Relaxed structures from a DFT study of the (32-52) twin boundary in hcp Hf

They can include metastable forms and reference structures, such as a clean host or a free molecule. Learned potentials proposed many of the starting structures, and made any amorphous part.

One form of the boundary (Hf80), relaxed in r2SCAN:
80
Lattice="5.9747 0 0 0.8743 12.1436 0 0 0 24.6927" pbc="T T T"
Hf 0.863 11.937 0.3
Hf 4.691 2.566 0.914
Hf 4.35 7.061 0.913
Hf 2.973 9.883 1.161
Hf 1.718 2.132 1.716
Hf 6.312 4.852 1.982
Hf 5.963 9.484 1.961
Hf 3.796 0.083 2.634
Hf 2.031 7.432 2.783
Hf 3.3 4.505 3.196
Hf 1.688 11.779 3.393
Hf 5.304 6.691 3.914
Hf 5.571 2.448 3.976
Hf 3.854 9.611 4.144
Hf 2.688 1.984 5.002
Hf 1.004 9.283 5.032
Hf 2.808 6.921 5.432
Hf 1.065 4.463 5.665
Hf 5.462 11.675 5.754
Hf 2.475 11.675 6.414
Hf 4.053 4.463 6.503
Hf 5.795 6.921 6.736
Hf 3.992 9.283 7.136
Hf 5.675 1.984 7.166
Hf 0.867 9.611 8.024
Hf 2.583 2.448 8.192
Hf 2.316 6.691 8.254
Hf 4.675 11.779 8.775
Hf 6.287 4.505 8.972
Hf 5.018 7.432 9.386
Hf 0.808 0.083 9.534
Hf 3.324 4.852 10.186
Hf 2.975 9.484 10.207
Hf 4.705 2.132 10.452
Hf 5.96 9.883 11.007
Hf 1.703 2.566 11.254
Hf 1.362 7.061 11.255
Hf 3.85 11.937 11.868
Hf 5.581 4.633 12.198
Hf 4.255 7.511 12.316
Hf 5.986 0.206 12.647
Hf 2.499 5.082 13.259
Hf 2.158 9.578 13.26
Hf 3.876 2.261 13.507
Hf 5.131 10.012 14.062
Hf 0.887 2.66 14.307
Hf 0.537 7.292 14.329
Hf 3.053 12.061 14.98
Hf 4.818 4.712 15.129
Hf 3.549 7.639 15.543
Hf 5.161 0.364 15.739
Hf 1.545 5.453 16.261
Hf 1.278 9.696 16.323
Hf 2.995 2.533 16.491
Hf 4.161 10.16 17.348
Hf 5.845 2.86 17.379
Hf 4.041 5.223 17.778
Hf 5.784 7.681 18.011
Hf 1.387 0.468 18.1
Hf 4.374 0.468 18.761
Hf 2.796 7.681 18.85
Hf 1.054 5.223 19.083
Hf 2.858 2.86 19.482
Hf 1.174 10.16 19.512
Hf 5.982 2.533 20.37
Hf 4.266 9.696 20.538
Hf 4.533 5.453 20.6
Hf 2.174 0.364 21.122
Hf 0.562 7.639 21.318
Hf 1.831 4.712 21.732
Hf 6.041 12.061 21.88
Hf 3.525 7.292 22.532
Hf 3.874 2.66 22.554
Hf 2.144 10.012 22.799
Hf 0.889 2.261 23.354
Hf 5.487 5.082 23.602
Hf 5.146 9.578 23.6
Hf 2.999 0.206 24.214
Hf 1.268 7.511 24.544
Hf 2.594 4.633 24.663

One form of the boundary (Hf80), relaxed in r2SCAN:
80
Lattice="5.9747 0 0 0.8743 12.1436 0 0 0 24.7242" pbc="T T T"
Hf 1.205 10.731 0.039
Hf 1.778 1.272 0.406
Hf 4.695 6.105 0.396
Hf 4.198 10.464 0.853
Hf 1.828 5.631 1.27
Hf 5.15 0.445 1.802
Hf 3.762 3.136 1.933
Hf 6.273 8.186 2.003
Hf 3.293 8.155 2.691
Hf 0.802 3.177 2.755
Hf 2.27 0.537 2.974
Hf 4.868 5.626 3.412
Hf 1.309 10.446 3.845
Hf 5.025 1.178 4.337
Hf 1.781 6.046 4.301
Hf 4.293 10.708 4.653
Hf 2.985 3.315 4.948
Hf 5.58 8.065 5.161
Hf 5.98 3.688 5.742
Hf 1.507 0.831 5.956
Hf 2.592 8.543 6.031
Hf 3.902 5.77 6.594
Hf 6.422 10.647 6.923
Hf 4.32 1.406 7.133
Hf 0.93 6.183 7.359
Hf 2.162 3.397 7.98
Hf 3.401 11.04 7.977
Hf 4.787 8.258 8.253
Hf 5.153 3.853 8.812
Hf 0.557 1.062 9.142
Hf 1.809 8.716 9.081
Hf 3.02 5.929 9.695
Hf 5.625 10.709 9.95
Hf 3.511 1.467 10.142
Hf 6.02 6.325 10.458
Hf 1.369 3.571 11.035
Hf 2.482 11.266 11.221
Hf 3.958 8.426 11.317
Hf 4.35 4.051 11.884
Hf 0.982 8.744 12.071
Hf 5.644 1.413 12.401
Hf 2.154 6.038 12.758
Hf 5.071 10.871 12.768
Hf 2.651 1.68 13.215
Hf 5.021 6.513 13.632
Hf 1.699 11.699 14.164
Hf 3.087 9.007 14.295
Hf 0.576 3.958 14.365
Hf 3.556 3.989 15.053
Hf 6.047 8.966 15.117
Hf 4.579 11.606 15.336
Hf 1.981 6.518 15.774
Hf 5.54 1.698 16.207
Hf 5.068 6.097 16.663
Hf 1.824 10.966 16.699
Hf 2.556 1.435 17.015
Hf 3.864 8.829 17.31
Hf 1.269 4.078 17.523
Hf 0.869 8.455 18.104
Hf 5.342 11.312 18.318
Hf 4.257 3.601 18.393
Hf 2.947 6.373 18.956
Hf 0.427 1.496 19.285
Hf 2.529 10.738 19.495
Hf 5.919 5.96 19.721
Hf 3.448 1.104 20.339
Hf 4.687 8.746 20.342
Hf 2.062 3.886 20.615
Hf 1.696 8.29 21.174
Hf 5.04 3.427 21.443
Hf 6.292 11.081 21.504
Hf 3.829 6.215 22.057
Hf 1.224 1.435 22.312
Hf 3.338 10.676 22.504
Hf 0.829 5.818 22.82
Hf 5.48 8.572 23.397
Hf 4.367 0.878 23.583
Hf 2.891 3.718 23.679
Hf 2.499 8.093 24.247
Hf 5.867 3.399 24.433

One form of the boundary (Hf90), relaxed in r2SCAN:
90
Lattice="5.9747 0 0 0.8743 12.1436 0 0 0 27.7905" pbc="T T T"
Hf 0.64 0.142 0.056
Hf 1.667 4.561 0.675
Hf 4.387 9.671 0.936
Hf 3.329 1.785 1.129
Hf 6.067 7.046 1.385
Hf 3.022 7.002 2.043
Hf 0.459 2.231 2.071
Hf 2.763 11.684 2.443
Hf 4.322 4.333 2.787
Hf 5.716 11.915 2.835
Hf 1.035 9.224 3.196
Hf 1.345 4.751 3.66
Hf 2.758 1.956 4.116
Hf 4.008 9.575 4.119
Hf 5.183 6.79 4.555
Hf 5.69 2.354 4.952
Hf 1.763 11.63 5.212
Hf 2.238 7.189 5.324
Hf 3.518 4.398 5.918
Hf 4.753 12.051 6.05
Hf 6.097 9.23 6.349
Hf 0.539 4.812 6.702
Hf 1.822 1.998 7.174
Hf 3.114 9.655 7.181
Hf 4.364 6.837 7.669
Hf 4.788 2.401 8.003
Hf 0.956 11.713 8.202
Hf 1.405 7.247 8.417
Hf 2.636 4.433 9.077
Hf 3.028 0.003 9.188
Hf 5.278 9.31 9.381
Hf 5.635 4.853 9.811
Hf 2.321 9.743 10.159
Hf 0.972 2.059 10.287
Hf 3.462 6.949 10.747
Hf 3.971 2.43 11.115
Hf 6.136 11.753 11.13
Hf 6.461 7.259 11.444
Hf 1.772 4.338 12.289
Hf 4.469 9.494 12.345
Hf 2.288 0.209 12.592
Hf 4.715 5.155 12.822
Hf 1.485 9.702 13.008
Hf 2.428 7.043 13.74
Hf 5.623 2.64 13.846
Hf 6.209 12.001 13.952
Hf 5.182 7.583 14.57
Hf 2.462 2.473 14.831
Hf 3.52 10.359 15.024
Hf 0.782 5.098 15.281
Hf 3.827 5.142 15.938
Hf 6.39 9.912 15.967
Hf 4.086 0.46 16.338
Hf 1.133 0.228 16.73
Hf 2.527 7.811 16.683
Hf 5.814 2.92 17.091
Hf 5.504 7.393 17.555
Hf 2.841 2.569 18.014
Hf 4.091 10.187 18.011
Hf 1.666 5.354 18.45
Hf 1.159 9.789 18.847
Hf 5.086 0.513 19.107
Hf 4.611 4.955 19.22
Hf 3.331 7.745 19.814
Hf 2.096 0.093 19.945
Hf 0.752 2.914 20.244
Hf 6.31 7.332 20.597
Hf 3.735 2.489 21.076
Hf 5.027 10.145 21.069
Hf 2.485 5.306 21.564
Hf 2.061 9.743 21.898
Hf 5.893 0.431 22.097
Hf 5.444 4.897 22.312
Hf 4.213 7.71 22.972
Hf 3.821 12.141 23.083
Hf 1.571 2.834 23.277
Hf 1.214 7.291 23.706
Hf 4.528 2.401 24.054
Hf 5.878 10.085 24.182
Hf 3.387 5.194 24.643
Hf 0.713 0.391 25.025
Hf 2.878 9.714 25.01
Hf 0.388 4.884 25.339
Hf 2.38 2.65 26.24
Hf 5.078 7.806 26.184
Hf 4.561 11.934 26.488
Hf 2.134 6.988 26.718
Hf 5.364 2.442 26.903
Hf 4.421 5.101 27.636
Hf 1.226 9.504 27.741

One form of the boundary (Hf88), relaxed in r2SCAN:
88
Lattice="5.9747 0 0 0.8743 12.1436 0 0 0 27.225" pbc="T T T"
Hf 3.402 5.02 -0.001
Hf 3.003 9.438 0.441
Hf 0.75 0.006 0.618
Hf 0.417 4.585 0.759
Hf 5.097 7.389 1.409
Hf 2.512 2.527 1.599
Hf 4.551 11.792 1.942
Hf 2.116 6.96 2.175
Hf 5.679 1.869 2.579
Hf 0.906 9.782 2.679
Hf 4.29 4.771 2.938
Hf 1.45 4.449 3.772
Hf 3.992 9.311 3.799
Hf 3.278 2.098 4.259
Hf 2.35 11.783 4.386
Hf 5.9 6.833 4.516
Hf 2.913 6.833 5.168
Hf 5.337 11.783 5.297
Hf 0.291 2.098 5.425
Hf 4.438 4.449 5.911
Hf 1.004 9.311 5.884
Hf 1.303 4.771 6.746
Hf 3.893 9.782 7.005
Hf 2.692 1.869 7.105
Hf 5.103 6.96 7.509
Hf 1.563 11.792 7.742
Hf 5.499 2.527 8.085
Hf 2.109 7.389 8.275
Hf 3.405 4.585 8.925
Hf 3.738 0.006 9.065
Hf 5.99 9.438 9.243
Hf 0.415 5.02 9.684
Hf 1.761 2.179 10.119
Hf 2.981 9.858 10.07
Hf 4.274 7.063 10.581
Hf 4.708 2.599 11.009
Hf 0.9 11.938 11.106
Hf 1.297 7.495 11.361
Hf 2.565 4.649 11.935
Hf 2.962 0.206 12.19
Hf 5.128 9.544 12.288
Hf 5.563 5.08 12.715
Hf 0.881 2.286 13.226
Hf 2.101 9.965 13.178
Hf 3.447 7.124 13.612
Hf 3.846 2.706 14.054
Hf 6.099 12.138 14.231
Hf 6.432 7.559 14.371
Hf 1.752 4.755 15.022
Hf 4.337 9.617 15.211
Hf 2.298 0.351 15.555
Hf 4.733 5.184 15.787
Hf 1.17 10.275 16.191
Hf 5.943 2.362 16.292
Hf 2.559 7.372 16.55
Hf 2.857 2.833 17.412
Hf 5.399 7.694 17.385
Hf 3.571 10.046 17.871
Hf 4.5 0.36 17.999
Hf 0.949 5.31 18.128
Hf 3.936 5.31 18.781
Hf 1.512 0.36 18.91
Hf 6.558 10.046 19.037
Hf 5.845 2.833 19.497
Hf 2.411 7.694 19.524
Hf 5.546 7.372 20.358
Hf 2.956 2.362 20.617
Hf 4.157 10.275 20.718
Hf 1.746 5.184 21.121
Hf 5.286 0.351 21.354
Hf 1.35 9.617 21.697
Hf 4.74 4.755 21.887
Hf 3.444 7.559 22.537
Hf 3.112 12.138 22.678
Hf 0.859 2.706 22.855
Hf 6.434 7.124 23.297
Hf 3.868 2.286 23.683
Hf 5.088 9.965 23.731
Hf 2.575 5.08 24.193
Hf 2.141 9.544 24.621
Hf 5.95 0.206 24.718
Hf 5.552 4.649 24.973
Hf 4.284 7.495 25.548
Hf 3.887 11.938 25.803
Hf 1.721 2.599 25.9
Hf 1.286 7.063 26.328
Hf 4.748 2.179 26.79
Hf 5.968 9.858 26.838

One form of the boundary (Hf178), relaxed in r2SCAN:
178
Lattice="11.9495 0 0 0.8743 12.1436 0 0 0 27.4913" pbc="T T T"
Hf 2.968 9.272 0.395
Hf 8.982 9.29 0.367
Hf 7.593 12.058 0.644
Hf 1.614 12.052 0.662
Hf 0.427 4.427 0.801
Hf 6.394 4.448 0.768
Hf 5.114 7.249 1.354
Hf 11.087 7.256 1.386
Hf 4.591 11.658 1.521
Hf 2.579 2.362 1.732
Hf 8.579 2.418 1.658
Hf 10.516 11.646 1.802
Hf 2.111 6.84 2.148
Hf 8.071 6.843 2.186
Hf 5.707 1.948 2.564
Hf 6.94 9.651 2.56
Hf 11.611 1.878 2.653
Hf 0.867 9.647 2.704
Hf 4.238 4.729 2.989
Hf 10.234 4.755 2.997
Hf 3.943 9.251 3.525
Hf 9.947 9.203 3.708
Hf 7.216 4.384 3.796
Hf 1.294 4.336 3.859
Hf 2.58 11.849 4.026
Hf 5.704 11.653 4.207
Hf 9.305 2.286 4.464
Hf 5.893 6.956 4.526
Hf 3.369 2.169 4.556
Hf 11.928 6.959 4.554
Hf 8.687 11.691 4.705
Hf 11.554 11.678 4.764
Hf 8.869 6.79 5.262
Hf 3.03 7.015 5.31
Hf 6.289 1.922 5.528
Hf 0.316 1.907 5.579
Hf 7.144 9.389 5.835
Hf 4.639 4.508 5.944
Hf 1.283 9.515 5.894
Hf 10.587 4.539 5.98
Hf 3.658 0.087 6.606
Hf 1.37 5.041 6.775
Hf 4.113 9.455 6.819
Hf 7.49 4.465 6.857
Hf 8.813 1.524 7.039
Hf 9.953 9.974 6.96
Hf 2.408 2.383 7.519
Hf 5.239 6.881 7.614
Hf 11.11 7.114 7.579
Hf 7.487 11.772 7.808
Hf 1.57 11.933 7.919
Hf 5.396 2.574 8.145
Hf 11.382 2.673 8.243
Hf 2.147 7.596 8.314
Hf 8.133 7.59 8.322
Hf 3.447 4.791 9.029
Hf 9.41 4.815 9.052
Hf 9.764 0.101 9.214
Hf 3.74 0.29 9.408
Hf 5.961 9.588 9.368
Hf 11.969 9.59 9.398
Hf 0.456 5.187 9.734
Hf 6.427 5.079 9.784
Hf 7.77 2.283 10.029
Hf 2.985 9.987 10.163
Hf 8.96 9.993 10.164
Hf 1.677 2.387 10.382
Hf 4.299 7.216 10.661
Hf 10.267 7.222 10.674
Hf 4.722 2.735 11.084
Hf 10.673 2.78 11.132
Hf 0.947 12.089 11.224
Hf 6.92 12.083 11.255
Hf 7.294 7.619 11.432
Hf 1.312 7.649 11.456
Hf 2.57 4.831 12.045
Hf 8.536 4.793 12.037
Hf 9.002 0.371 12.217
Hf 2.994 0.379 12.362
Hf 5.141 9.692 12.43
Hf 11.111 9.701 12.457
Hf 5.563 5.233 12.815
Hf 11.552 5.248 12.81
Hf 6.876 2.438 13.225
Hf 2.123 10.111 13.298
Hf 8.11 10.091 13.276
Hf 0.873 2.416 13.363
Hf 3.434 7.276 13.742
Hf 9.42 7.278 13.742
Hf 3.842 2.854 14.113
Hf 9.856 2.871 14.141
Hf 5.231 0.086 14.39
Hf 11.21 0.092 14.407
Hf 6.43 7.696 14.513
Hf 12.397 7.716 14.547
Hf 1.737 4.888 15.132
Hf 7.71 4.894 15.1
Hf 8.233 0.486 15.267
Hf 4.245 9.726 15.404
Hf 2.308 0.497 15.547
Hf 10.245 9.782 15.478
Hf 4.753 5.301 15.932
Hf 10.713 5.304 15.893
Hf 5.884 2.492 16.306
Hf 7.117 10.196 16.31
Hf 11.957 2.497 16.45
Hf 1.213 10.266 16.399
Hf 2.59 7.388 16.743
Hf 8.586 7.415 16.735
Hf 8.881 2.893 17.271
Hf 2.877 2.941 17.454
Hf 5.607 7.76 17.542
Hf 11.53 7.807 17.605
Hf 10.244 0.295 17.772
Hf 7.12 0.491 17.952
Hf 3.518 9.858 18.209
Hf 0.896 5.184 18.3
Hf 6.931 5.187 18.272
Hf 9.455 9.975 18.301
Hf 1.27 0.466 18.509
Hf 4.137 0.453 18.451
Hf 3.955 5.354 19.007
Hf 9.794 5.129 19.056
Hf 6.535 10.221 19.274
Hf 12.507 10.237 19.325
Hf 11.541 2.628 19.64
Hf 5.68 2.755 19.58
Hf 2.236 7.604 19.726
Hf 8.185 7.635 19.689
Hf 9.166 12.057 20.352
Hf 11.453 7.103 20.52
Hf 8.711 2.689 20.565
Hf 5.334 7.678 20.602
Hf 2.87 2.169 20.706
Hf 4.011 10.62 20.785
Hf 1.714 5.029 21.325
Hf 10.416 9.761 21.264
Hf 7.585 5.262 21.359
Hf 5.337 0.371 21.553
Hf 11.254 0.211 21.665
Hf 7.427 9.569 21.891
Hf 1.442 9.471 21.989
Hf 10.677 4.547 22.06
Hf 4.691 4.554 22.068
Hf 3.414 7.329 22.798
Hf 9.377 7.352 22.774
Hf 3.06 12.043 22.96
Hf 0.855 2.554 23.144
Hf 6.863 2.556 23.114
Hf 9.084 11.853 23.154
Hf 12.368 6.956 23.479
Hf 6.397 7.064 23.53
Hf 5.053 9.861 23.775
Hf 3.864 2.15 23.91
Hf 9.838 2.156 23.908
Hf 11.147 9.756 24.128
Hf 2.557 4.922 24.42
Hf 8.525 4.927 24.407
Hf 8.102 9.409 24.83
Hf 2.15 9.364 24.877
Hf 5.903 0.061 25.001
Hf 11.877 0.054 24.97
Hf 5.529 4.525 25.178
Hf 11.512 4.495 25.202
Hf 10.254 7.313 25.79
Hf 4.288 7.351 25.783
Hf 3.822 11.772 25.963
Hf 9.83 11.765 26.108
Hf 1.713 2.442 26.202
Hf 7.683 2.452 26.175
Hf 1.272 6.896 26.555
Hf 7.261 6.911 26.561
Hf 10.701 2.033 27.043
Hf 4.714 2.052 27.022
Hf 5.948 9.706 26.971
Hf 11.951 9.727 27.109
Hf 3.404 4.865 27.488
Hf 9.39 4.868 27.488

The cleaved cell (Hf80), relaxed in r2SCAN:
80
Lattice="5.9747 0 0 0.8743 12.1436 0 0 0 37.6927" pbc="T T F"
Hf 4.307 2.417 6.875
Hf 6.137 11.638 7.228
Hf 0.849 7.361 7.444
Hf 1.872 4.335 7.743
Hf 2.406 0.11 7.888
Hf 4.53 9.356 8.317
Hf 4.953 4.854 8.459
Hf 0.327 2.089 8.986
Hf 1.524 9.698 9.105
Hf 2.885 6.902 9.517
Hf 3.319 2.473 9.694
Hf 5.406 11.756 10.118
Hf 5.874 7.35 10.281
Hf 1.149 4.504 10.715
Hf 1.573 0.061 10.933
Hf 3.713 9.369 11.344
Hf 4.151 4.937 11.56
Hf 5.407 2.094 11.994
Hf 0.729 9.804 12.184
Hf 1.999 6.965 12.575
Hf 2.418 2.523 12.782
Hf 4.566 11.83 13.199
Hf 4.987 7.389 13.401
Hf 6.271 4.564 13.821
Hf 0.713 0.11 14.025
Hf 2.86 9.423 14.437
Hf 3.284 4.986 14.635
Hf 4.548 2.149 15.056
Hf 5.848 9.852 15.255
Hf 1.149 7.025 15.664
Hf 1.564 2.577 15.871
Hf 3.715 11.893 16.284
Hf 4.137 7.444 16.488
Hf 5.411 4.62 16.9
Hf 5.827 0.17 17.106
Hf 2.005 9.486 17.511
Hf 2.422 5.041 17.716
Hf 3.697 2.214 18.129
Hf 4.991 9.908 18.335
Hf 6.27 7.081 18.743
Hf 0.709 2.636 18.95
Hf 2.861 11.953 19.358
Hf 3.281 7.503 19.563
Hf 4.556 4.677 19.976
Hf 4.974 0.232 20.182
Hf 1.152 9.548 20.586
Hf 1.568 5.098 20.793
Hf 2.842 2.273 21.205
Hf 4.138 9.969 21.408
Hf 5.415 7.141 21.821
Hf 5.829 2.693 22.029
Hf 2.005 12.009 22.437
Hf 2.431 7.569 22.637
Hf 3.694 4.732 23.058
Hf 4.119 0.294 23.256
Hf 6.265 9.607 23.668
Hf 0.707 5.153 23.872
Hf 1.992 2.329 24.292
Hf 3.287 10.031 24.493
Hf 4.561 7.194 24.911
Hf 4.98 2.752 25.118
Hf 1.149 12.057 25.508
Hf 1.571 7.623 25.699
Hf 2.827 4.781 26.133
Hf 3.265 0.349 26.349
Hf 5.405 9.657 26.76
Hf 5.83 5.214 26.978
Hf 1.104 2.368 27.412
Hf 2.447 10.105 27.575
Hf 3.66 7.244 27.999
Hf 4.093 2.816 28.176
Hf 5.454 0.02 28.587
Hf 0.677 7.629 28.706
Hf 2.026 4.863 29.234
Hf 2.449 0.362 29.375
Hf 4.573 9.608 29.804
Hf 5.106 5.383 29.95
Hf 6.129 2.357 30.249
Hf 1.716 10.223 30.465
Hf 2.672 7.3 30.817

The cleaved cell (Hf80, net moment 1.5 μB), relaxed in r2SCAN under constraints:
80
Lattice="5.9747 0 0 0.8743 12.1436 0 0 0 37.6927" pbc="T T F"
Hf 1.04 9.804 6.933
Hf 1.98 6.952 7.176
Hf 2.682 2.633 7.324
Hf 4.591 11.686 7.736
Hf 5.075 7.53 7.962
Hf 0.389 4.645 8.177
Hf 0.818 0.083 8.424
Hf 3.34 4.998 9.016
Hf 3.038 9.487 9.066
Hf 4.725 2.158 9.368
Hf 6.03 9.869 9.779
Hf 1.744 2.631 10.13
Hf 1.265 7.056 10.067
Hf 3.86 11.923 10.706
Hf 5.53 4.637 11.115
Hf 4.255 7.511 11.165
Hf 5.986 0.206 11.495
Hf 2.499 5.082 12.107
Hf 2.158 9.578 12.109
Hf 3.876 2.261 12.355
Hf 5.131 10.012 12.91
Hf 0.887 2.66 13.156
Hf 0.537 7.292 13.177
Hf 3.053 12.061 13.829
Hf 4.818 4.712 13.977
Hf 3.549 7.639 14.391
Hf 5.161 0.364 14.587
Hf 1.545 5.453 15.109
Hf 1.278 9.696 15.171
Hf 2.995 2.533 15.339
Hf 5.845 2.86 16.227
Hf 4.161 10.16 16.197
Hf 4.041 5.223 16.627
Hf 1.387 0.468 16.949
Hf 5.784 7.681 16.859
Hf 4.374 0.468 17.609
Hf 2.796 7.681 17.698
Hf 1.054 5.223 17.931
Hf 2.858 2.86 18.33
Hf 1.174 10.16 18.361
Hf 5.982 2.533 19.218
Hf 4.533 5.453 19.448
Hf 4.266 9.696 19.386
Hf 2.174 0.364 19.97
Hf 0.562 7.639 20.167
Hf 1.831 4.712 20.58
Hf 6.041 12.061 20.729
Hf 3.874 2.66 21.402
Hf 3.525 7.292 21.38
Hf 2.144 10.012 21.647
Hf 0.889 2.261 22.202
Hf 5.146 9.578 22.449
Hf 5.487 5.082 22.45
Hf 2.999 0.206 23.063
Hf 2.562 4.659 23.409
Hf 1.268 7.511 23.393
Hf 0.88 11.926 23.837
Hf 4.705 2.621 24.375
Hf 4.265 7.087 24.462
Hf 3.011 9.879 24.792
Hf 1.723 2.179 25.182
Hf 0.422 5.059 25.507
Hf 5.996 9.448 25.601
Hf 3.871 0.137 26.133
Hf 3.425 4.586 26.408
Hf 2.137 7.424 26.661
Hf 1.738 11.847 26.936
Hf 5.589 2.568 27.446
Hf 5.104 6.982 27.57
Hf 3.898 9.817 27.925
Hf 2.596 2.105 28.204
Hf 1.221 4.925 28.591
Hf 0.901 9.44 28.634
Hf 4.665 0.053 29.217
Hf 4.234 4.573 29.407
Hf 2.968 7.478 29.749
Hf 2.455 11.662 29.912
Hf 0.555 2.571 30.267
Hf 5.835 6.869 30.456
Hf 4.889 9.766 30.76

The cleaved cell (Hf80, net moment 1.6 μB), relaxed in r2SCAN under constraints:
80
Lattice="5.9747 0 0 0.8743 12.1436 0 0 0 37.6927" pbc="T T F"
Hf 5.594 1.836 6.764
Hf 1.064 9.892 7.132
Hf 1.997 6.961 7.379
Hf 2.522 2.622 7.491
Hf 4.714 11.805 7.918
Hf 5.097 7.541 8.173
Hf 0.382 4.647 8.354
Hf 0.849 0.046 8.744
Hf 3.349 5.014 9.223
Hf 3.047 9.447 9.257
Hf 4.679 2.138 9.553
Hf 6.035 9.847 10.004
Hf 1.272 7.047 10.289
Hf 1.71 2.657 10.384
Hf 3.877 11.928 10.949
Hf 5.516 4.65 11.347
Hf 4.255 7.511 11.391
Hf 5.986 0.206 11.722
Hf 2.499 5.082 12.334
Hf 2.158 9.578 12.335
Hf 3.876 2.261 12.582
Hf 5.131 10.012 13.137
Hf 0.887 2.66 13.382
Hf 0.537 7.292 13.404
Hf 3.053 12.061 14.055
Hf 4.818 4.712 14.204
Hf 3.549 7.639 14.618
Hf 5.161 0.364 14.814
Hf 1.545 5.453 15.336
Hf 1.278 9.696 15.398
Hf 2.995 2.533 15.566
Hf 4.161 10.16 16.423
Hf 5.845 2.86 16.454
Hf 4.041 5.223 16.853
Hf 5.784 7.681 17.086
Hf 1.387 0.468 17.175
Hf 4.374 0.468 17.836
Hf 2.796 7.681 17.925
Hf 1.054 5.223 18.158
Hf 2.858 2.86 18.557
Hf 1.174 10.16 18.587
Hf 5.982 2.533 19.445
Hf 4.266 9.696 19.613
Hf 4.533 5.453 19.675
Hf 2.174 0.364 20.197
Hf 0.562 7.639 20.393
Hf 1.831 4.712 20.807
Hf 6.041 12.061 20.955
Hf 3.874 2.66 21.629
Hf 3.525 7.292 21.607
Hf 2.144 10.012 21.874
Hf 0.889 2.261 22.429
Hf 5.487 5.082 22.677
Hf 5.146 9.578 22.675
Hf 2.999 0.206 23.289
Hf 1.268 7.511 23.619
Hf 2.555 4.651 23.652
Hf 0.881 11.932 24.049
Hf 4.704 2.63 24.614
Hf 4.274 7.08 24.682
Hf 3.007 9.882 25.012
Hf 1.705 2.171 25.436
Hf 0.418 5.038 25.76
Hf 6.003 9.455 25.796
Hf 3.881 0.159 26.37
Hf 3.416 4.556 26.668
Hf 2.119 7.4 26.836
Hf 1.784 11.862 27.176
Hf 5.528 2.54 27.692
Hf 5.08 6.987 27.752
Hf 3.926 9.79 28.095
Hf 2.545 2.088 28.435
Hf 1.279 5.064 28.788
Hf 0.922 9.418 28.804
Hf 4.6 0.039 29.36
Hf 4.312 4.649 29.637
Hf 2.988 7.496 29.968
Hf 2.562 11.526 30.111
Hf 5.843 6.963 30.632
Hf 4.926 9.799 30.929
